Relaxed structures: F-43m CdTe(100) on P21/c ZrO2(11-1)

4 cells of CdTe(100) on 2 of ZrO2(11-1), with [010] along [101]; the film is strained by +4.1% and +0.3% in the plane and −3.0% along its normal. The learned potential PET-MAD placed the film on the substrate, for up to three pairs of terminations. DFT then relaxed up to 6 Å on each side of the interface, with the rest of the substrate held and the rest of the film rigid, and the same atoms of each slab alone.

The interface (28 Cd, 96 O, 28 Te and 48 Zr atoms), relaxed in r2SCAN+rVV10:
200
Lattice="6.7735 0 0 -0.2732 13.1328 0 0 0 53.76" pbc="T T F"
O 4.405 2.139 7.012
O 0.881 8.705 7.012
O 1.409 1.271 7.46
O 6.147 4.508 7.547
O 4.66 7.837 7.46
O 2.624 11.074 7.547
O 6.006 0.114 7.94
Zr 6.158 2.23 7.903
O 2.483 6.681 7.94
Zr 2.635 8.797 7.903
O 3.123 4.295 8.16
Zr 4.511 5.889 8.179
O 6.373 10.862 8.16
Zr 0.987 12.456 8.179
Zr 3.013 2.236 8.443
Zr 6.263 8.803 8.443
Zr 1.161 5.181 8.458
Zr 4.411 11.747 8.458
O 3.235 0.074 8.974
O 6.485 6.64 8.974
O 1.008 3.197 9.157
O 4.258 9.763 9.157
O 4.978 2.363 9.509
O 1.455 8.929 9.509
O 4.263 6.176 10.147
O 0.74 12.743 10.147
O 1.466 5.456 10.539
O 4.716 12.023 10.539
O 2.77 2.034 10.734
O 6.02 8.6 10.734
Zr 6.24 6.392 11.079
Zr 2.717 12.959 11.079
O 6.053 4.342 11.227
O 2.53 10.908 11.227
Zr 1.247 3.399 11.315
Zr 4.497 9.965 11.315
Zr 4.729 2.778 11.501
Zr 1.206 9.344 11.501
O 6.696 1.851 11.63
O 3.173 8.418 11.63
Zr 2.964 6.395 11.772
Zr 6.215 12.961 11.772
O 3.222 4.189 12.095
O 6.472 10.755 12.095
O 4.497 0.752 12.277
O 0.974 7.318 12.277
O 4.926 6.53 12.655
O 1.403 13.096 12.655
O 1.028 3.821 13.339
O 4.278 10.387 13.339
O 4.98 3.032 13.717
O 1.457 9.599 13.717
O 2.736 6.17 13.907
O 5.986 12.737 13.907
Zr 2.99 3.955 14.238
Zr 6.24 10.522 14.238
O 2.789 1.919 14.394
O 6.039 8.486 14.394
Zr 4.752 1.017 14.502
Zr 1.229 7.583 14.502
Zr 1.475 0.35 14.66
Zr 4.726 6.917 14.66
O -0.085 6.014 14.767
O 3.165 12.581 14.767
Zr 6.487 3.979 14.923
Zr 2.964 10.545 14.923
O -0.032 1.763 15.254
O 3.218 8.33 15.254
O 4.497 4.901 15.444
O 0.974 11.468 15.444
O 1.676 4.113 15.822
O 4.926 10.679 15.822
O 4.551 1.404 16.506
O 1.028 7.971 16.506
O 1.73 0.616 16.884
O 4.98 7.182 16.884
O 6.259 3.754 17.074
O 2.736 10.32 17.074
Zr 6.514 1.538 17.405
Zr 2.99 8.105 17.405
O 2.789 6.069 17.561
O 6.039 12.636 17.561
Zr 4.752 5.167 17.668
Zr 1.229 11.733 17.668
Zr 1.475 4.5 17.826
Zr 4.726 11.067 17.826
O 3.438 3.598 17.934
O -0.085 10.164 17.934
Zr 3.237 1.562 18.09
Zr 6.487 8.128 18.09
O -0.032 5.913 18.421
O 3.218 12.479 18.421
O 1.247 2.485 18.611
O 4.497 9.051 18.611
O 5.2 1.696 18.989
O 1.676 8.263 18.989
O 4.551 5.554 19.673
O 1.028 12.12 19.673
O 1.712 4.778 20.05
O 4.964 11.341 20.053
O 3.006 1.321 20.235
O 6.256 7.898 20.241
Zr 6.5 5.691 20.565
Zr 2.984 12.257 20.562
O 6.29 3.665 20.722
O 2.781 10.233 20.73
Zr 1.493 2.74 20.798
Zr 4.737 9.307 20.848
Zr 4.976 2.098 21.007
Zr 1.469 8.678 21
O 0.166 1.17 21.069
O 3.423 7.744 21.088
Zr 6.474 12.273 21.249
Zr 3.242 5.69 21.255
O 3.458 3.483 21.576
O -0.065 10.051 21.58
O 4.751 0.043 21.816
O 1.249 6.643 21.793
O 5.203 5.922 22.174
O 1.676 12.484 22.177
O 1.259 3.097 22.782
O 4.518 9.656 22.871
O 5.19 2.275 23.148
O 1.708 8.918 23.198
O 2.988 5.414 23.349
O 6.234 12.006 23.358
Zr 3.2 3.26 23.834
Zr 6.497 9.808 23.782
Zr 5.054 0.295 23.939
Zr 1.547 6.893 23.867
O 6.388 7.769 24.148
Zr 1.436 12.775 24.145
O 3.104 1.204 24.171
O 0.219 5.361 24.243
Zr 4.981 6.178 24.183
Zr -0.008 3.267 24.32
O 3.446 11.902 24.368
Zr 3.343 9.803 24.547
O 0.124 1.062 24.689
O 3.401 7.552 24.678
O 4.811 4.179 24.794
O 1.227 10.83 24.897
O 1.773 3.465 25.263
O 5.197 9.923 25.358
Cd 0.084 10.492 27.009
Cd 1.189 4.052 27.435
Te 5.856 5.782 27.608
Te 2.328 9.012 27.601
Te 5.407 12.683 27.639
Te 2.919 2.089 27.999
Cd 3.943 10.786 29.201
Cd 0.657 7.415 29.346
Cd 0.82 0.777 29.372
Cd 4.268 4.137 29.389
Te 5.702 9.116 30.822
Te 2.447 5.786 30.862
Te 2.293 12.299 30.934
Te 5.953 2.482 30.953
Cd 4.246 0.843 32.494
Cd 0.791 4.127 32.494
Cd 4.109 7.41 32.494
Cd 0.654 10.693 32.494
Te 2.519 2.486 34.045
Te 5.838 5.769 34.045
Te 2.383 9.052 34.045
Te 5.701 12.335 34.045
Cd 0.859 0.843 35.659
Cd 4.178 4.127 35.659
Cd 0.723 7.41 35.659
Cd 4.041 10.693 35.659
Te 5.906 2.486 37.21
Te 2.451 5.769 37.21
Te 5.769 9.052 37.21
Te 2.314 12.335 37.21
Cd 4.246 0.843 38.823
Cd 0.791 4.127 38.823
Cd 4.109 7.41 38.823
Cd 0.654 10.693 38.823
Te 2.519 2.486 40.374
Te 5.838 5.769 40.374
Te 2.383 9.052 40.374
Te 5.701 12.335 40.374
Cd 0.859 0.843 41.987
Cd 4.178 4.127 41.987
Cd 0.723 7.41 41.987
Cd 4.041 10.693 41.987
Te 5.911 2.471 43.536
Te 2.441 5.781 43.537
Te 5.774 9.038 43.536
Te 2.304 12.348 43.537
Cd 0.786 4.129 45.149
Cd 0.649 10.695 45.149
Cd 4.243 0.844 45.169
Cd 4.106 7.411 45.169
Cd 0.859 0.854 46.774
Te 2.724 2.714 46.76
Te 5.635 5.557 46.766
Cd 0.723 7.421 46.774
Te 2.587 9.28 46.76
Te 5.498 12.123 46.766

The strained slab of F-43m CdTe(100) alone (28 Cd and 28 Te atoms), relaxed in r2SCAN+rVV10:
56
Lattice="6.7735 0 0 -0.2732 13.1328 0 0 0 33.6" pbc="T T F"
Te 2.679 2.255 7.244
Te 5.646 5.91 7.25
Te 2.543 8.821 7.244
Cd 0.771 4.078 7.265
Cd 0.633 10.643 7.265
Te 5.51 12.477 7.25
Cd 0.849 0.8 8.911
Cd 4.163 4.08 8.886
Cd 0.712 7.366 8.911
Cd 4.027 10.646 8.887
Te 5.896 2.453 10.472
Te 2.433 5.711 10.474
Te 5.76 9.02 10.473
Te 2.296 12.278 10.474
Cd 4.23 0.8 12.077
Cd 0.775 4.084 12.077
Cd 4.094 7.367 12.077
Cd 0.639 10.65 12.077
Te 2.503 2.443 13.628
Te 5.822 5.726 13.628
Te 2.367 9.009 13.628
Te 5.685 12.292 13.628
Cd 0.844 0.8 15.241
Cd 4.162 4.084 15.241
Cd 0.707 7.367 15.241
Cd 4.025 10.65 15.241
Te 5.89 2.443 16.792
Te 2.435 5.726 16.792
Te 5.753 9.009 16.792
Te 2.299 12.292 16.792
Cd 4.23 0.8 18.405
Cd 0.775 4.084 18.405
Cd 4.094 7.367 18.405
Cd 0.639 10.65 18.405
Te 2.503 2.443 19.957
Te 5.822 5.726 19.957
Te 2.367 9.009 19.957
Te 5.685 12.292 19.957
Cd 0.844 0.8 21.57
Cd 4.162 4.084 21.57
Cd 0.707 7.367 21.57
Cd 4.025 10.65 21.57
Te 5.895 2.428 23.119
Te 2.425 5.738 23.12
Te 5.758 8.995 23.119
Te 2.288 12.305 23.12
Cd 0.77 4.086 24.732
Cd 0.634 10.652 24.732
Cd 4.227 0.801 24.752
Cd 4.09 7.368 24.752
Te 2.708 2.671 26.342
Te 5.619 5.514 26.348
Te 2.571 9.237 26.342
Te 5.483 12.08 26.348
Cd 0.843 0.811 26.357
Cd 0.707 7.378 26.357

The interface (28 Cd, 96 O, 28 Te and 48 Zr atoms), relaxed in r2SCAN+rVV10:
200
Lattice="6.7735 0 0 -0.2732 13.1328 0 0 0 56" pbc="T T F"
O 4.405 2.139 6.848
O 0.881 8.705 6.848
O 1.409 1.271 7.296
O 4.66 7.837 7.296
O 6.147 4.508 7.384
O 2.624 11.074 7.384
Zr 6.158 2.23 7.74
Zr 2.635 8.797 7.74
O 6.006 0.114 7.777
O 2.483 6.681 7.777
O 3.123 4.295 7.997
Zr 4.511 5.889 8.015
O 6.373 10.862 7.997
Zr 0.987 12.456 8.015
Zr 3.013 2.236 8.279
Zr 1.161 5.181 8.294
Zr 6.263 8.803 8.279
Zr 4.411 11.747 8.294
O 3.235 0.074 8.81
O 6.485 6.64 8.81
O 1.008 3.197 8.994
O 4.258 9.763 8.994
O 4.978 2.363 9.346
O 1.455 8.929 9.346
O 4.263 6.176 9.984
O 0.74 12.743 9.984
O 1.466 5.456 10.376
O 4.716 12.023 10.376
O 2.77 2.034 10.57
O 6.02 8.6 10.57
Zr 6.24 6.392 10.915
Zr 2.717 12.959 10.915
O 6.053 4.342 11.064
O 2.53 10.908 11.064
Zr 1.247 3.399 11.152
Zr 4.497 9.965 11.152
Zr 4.729 2.778 11.338
Zr 1.206 9.344 11.338
O 6.696 1.851 11.467
O 3.173 8.418 11.467
Zr 2.964 6.395 11.609
Zr 6.215 12.961 11.609
O 3.222 4.189 11.931
O 6.472 10.755 11.931
O 4.497 0.752 12.114
O 0.974 7.318 12.114
O 4.926 6.53 12.492
O 1.403 13.096 12.492
O 1.028 3.821 13.176
O 4.278 10.387 13.176
O 4.98 3.032 13.554
O 1.457 9.599 13.554
O 2.736 6.17 13.744
O 5.986 12.737 13.744
Zr 2.99 3.955 14.075
Zr 6.24 10.522 14.075
O 2.789 1.919 14.231
O 6.039 8.486 14.231
Zr 4.752 1.017 14.338
Zr 1.229 7.583 14.338
Zr 1.475 0.35 14.496
Zr 4.726 6.917 14.496
O -0.085 6.014 14.604
O 3.165 12.581 14.604
Zr 6.487 3.979 14.76
Zr 2.964 10.545 14.76
O -0.032 1.763 15.091
O 3.218 8.33 15.091
O 4.497 4.901 15.281
O 0.974 11.468 15.281
O 1.676 4.113 15.659
O 4.926 10.679 15.659
O 4.551 1.404 16.343
O 1.028 7.971 16.343
O 1.73 0.616 16.721
O 4.98 7.182 16.721
O 6.259 3.754 16.911
O 2.736 10.32 16.911
Zr 6.514 1.538 17.242
Zr 2.99 8.105 17.242
O 2.789 6.069 17.397
O 6.039 12.636 17.397
Zr 4.752 5.167 17.505
Zr 1.229 11.733 17.505
Zr 1.475 4.5 17.663
Zr 4.726 11.067 17.663
O 3.438 3.598 17.771
O -0.085 10.164 17.771
Zr 3.237 1.562 17.926
Zr 6.487 8.128 17.926
O -0.032 5.913 18.258
O 3.218 12.479 18.258
O 1.247 2.485 18.448
O 4.497 9.051 18.448
O 5.2 1.696 18.825
O 1.676 8.263 18.825
O 4.551 5.554 19.51
O 1.028 12.12 19.51
O 1.721 4.796 19.89
O 4.965 11.332 19.868
O 3.005 1.324 20.077
O 6.258 7.896 20.073
Zr 6.51 5.679 20.401
Zr 2.983 12.258 20.396
O 6.295 3.66 20.515
O 2.774 10.226 20.547
Zr 4.744 9.311 20.649
Zr 1.498 2.746 20.656
Zr 1.452 8.68 20.83
O 0.191 1.176 20.946
Zr 4.98 2.104 20.853
O 3.424 7.757 20.95
Zr 3.247 5.695 21.102
Zr 6.468 12.26 21.08
O 3.473 3.501 21.406
O -0.075 10.052 21.428
O 4.769 0.045 21.615
O 1.24 6.643 21.662
O 5.227 5.911 22.019
O 1.647 12.399 21.99
O 1.237 3.244 22.614
O 4.544 9.827 22.64
O 5.243 2.293 22.993
O 1.603 8.947 23.006
O 3.008 5.434 23.218
O 6.224 12.022 23.221
O 3.03 1.224 23.678
Zr 3.211 3.291 23.681
Zr 1.562 6.908 23.738
Zr 6.47 9.848 23.696
Zr 5.043 0.346 23.757
Zr 1.411 12.795 23.945
Zr 5.002 6.174 24.018
O 6.387 7.818 24.114
Zr 3.224 9.894 24.127
O 3.422 11.958 24.096
Zr 0.067 3.273 24.226
O 0.24 5.407 24.21
O 3.482 7.76 24.181
O 0.139 1.041 24.571
O 4.869 4.173 24.648
O 1.252 10.807 24.737
O 1.848 3.344 25.126
O 4.976 9.922 25.269
Te 3.787 0.933 26.713
Te 3.201 6.466 26.668
Cd 4.612 8.76 27.048
Cd 2.771 12.089 28.401
Cd 5.536 1.518 28.668
Cd 2.541 5.296 29
Te 3.938 9.912 29.642
Te 0.348 6.857 29.698
Te 0.766 0.033 29.838
Te 4.125 3.408 30.217
Cd 2.125 8.278 31.349
Cd 5.498 11.56 31.431
Cd 2.274 1.733 31.519
Cd 5.844 5.253 31.535
Te 4.068 0.133 33.01
Te 0.613 3.416 33.01
Te 3.931 6.7 33.01
Te 0.476 9.983 33.01
Cd 5.727 1.774 34.623
Cd 2.272 5.057 34.623
Cd 5.59 8.341 34.623
Cd 2.135 11.624 34.623
Te 0.681 0.133 36.175
Te 4 3.416 36.175
Te 0.545 6.7 36.175
Te 3.863 9.983 36.175
Cd 2.34 1.774 37.788
Cd 5.658 5.057 37.788
Cd 2.203 8.341 37.788
Cd 5.522 11.624 37.788
Te 4.068 0.133 39.339
Te 0.613 3.416 39.339
Te 3.931 6.7 39.339
Te 0.476 9.983 39.339
Cd 5.727 1.774 40.952
Cd 2.272 5.057 40.952
Cd 5.59 8.341 40.952
Cd 2.135 11.624 40.952
Te 0.681 0.133 42.503
Te 4 3.416 42.503
Te 0.545 6.7 42.503
Te 3.863 9.983 42.503
Cd 2.321 1.76 44.106
Cd 5.676 5.076 44.101
Cd 2.185 8.326 44.106
Cd 5.54 11.642 44.101
Te 4.077 0.137 45.667
Te 0.617 3.431 45.689
Te 3.94 6.704 45.667
Te 0.48 9.997 45.689
Cd 5.278 2.25 47.145
Cd 5.141 8.816 47.145
Cd 2.74 4.622 47.156
Cd 2.604 11.188 47.156
Te 3.945 3.36 49.194
Te 3.809 9.926 49.194

The strained slab of F-43m CdTe(100) alone (28 Cd and 28 Te atoms), relaxed in r2SCAN+rVV10:
56
Lattice="6.7735 0 0 -0.2732 13.1328 0 0 0 35.84" pbc="T T F"
Te 4.044 0.136 6.498
Te 3.907 6.7 6.498
Cd 5.277 1.346 8.541
Cd 2.667 5.5 8.543
Cd 5.14 7.912 8.54
Cd 2.532 12.067 8.543
Te 0.654 0.139 9.977
Te 3.972 3.421 10.003
Te 0.517 6.706 9.977
Te 3.836 9.988 10.002
Cd 2.295 1.791 11.61
Cd 5.65 5.051 11.609
Cd 2.159 8.358 11.61
Cd 5.513 11.618 11.609
Te 4.039 0.136 13.156
Te 0.584 3.419 13.156
Te 3.902 6.703 13.156
Te 0.447 9.986 13.156
Cd 5.697 1.777 14.769
Cd 2.242 5.06 14.769
Cd 5.561 8.344 14.769
Cd 2.106 11.627 14.769
Te 0.652 0.136 16.32
Te 3.97 3.419 16.32
Te 0.515 6.703 16.32
Te 3.834 9.986 16.32
Cd 2.311 1.777 17.934
Cd 5.629 5.06 17.934
Cd 2.174 8.344 17.934
Cd 5.492 11.627 17.934
Te 4.039 0.136 19.485
Te 0.584 3.419 19.485
Te 3.902 6.703 19.485
Te 0.447 9.986 19.485
Cd 5.697 1.777 21.098
Cd 2.242 5.06 21.098
Cd 5.561 8.344 21.098
Cd 2.106 11.627 21.098
Te 0.652 0.136 22.649
Te 3.97 3.419 22.649
Te 0.515 6.703 22.649
Te 3.834 9.986 22.649
Cd 5.646 5.079 24.247
Cd 5.51 11.645 24.247
Cd 2.292 1.763 24.252
Cd 2.155 8.329 24.252
Te 4.048 0.14 25.813
Te 0.587 3.434 25.835
Te 3.911 6.707 25.813
Te 0.451 10 25.835
Cd 5.248 2.253 27.291
Cd 2.711 4.625 27.302
Cd 5.112 8.819 27.291
Cd 2.574 11.191 27.302
Te 3.916 3.363 29.34
Te 3.779 9.929 29.34
